Relaxed crystal structures

Ac5Si3 (P63/mcm), relaxed in r2SCAN:
{"group": "P6_3/mcm", "cell": {"a": 9.289, "c": 7.341}, "sites": [["Ac", "4d", "1/3", "2/3", 0], ["Ac", "6g", 0.2471, 0, 0.25], ["Si", "6g", 0.6044, 0, 0.25]]}

Ac5Si3 (I4/mcm), relaxed in r2SCAN:
{"group": "I4/mcm", "cell": {"a": 8.361, "c": 14.822}, "sites": [["Ac", "4c", 0, 0, 0], ["Ac", "16l", 0.1729, 0.6729, 0.1449], ["Si", "4a", 0, 0, 0.25], ["Si", "8h", 0.382, 0.882, 0]]}

Ca5Si3 (P63/mcm), relaxed in r2SCAN:
{"group": "P6_3/mcm", "cell": {"a": 8.83, "c": 6.562}, "sites": [["Ca", "4d", "1/3", "2/3", 0], ["Ca", "6g", 0.2752, 0, 0.25], ["Si", "6g", 0.6163, 0, 0.25]]}
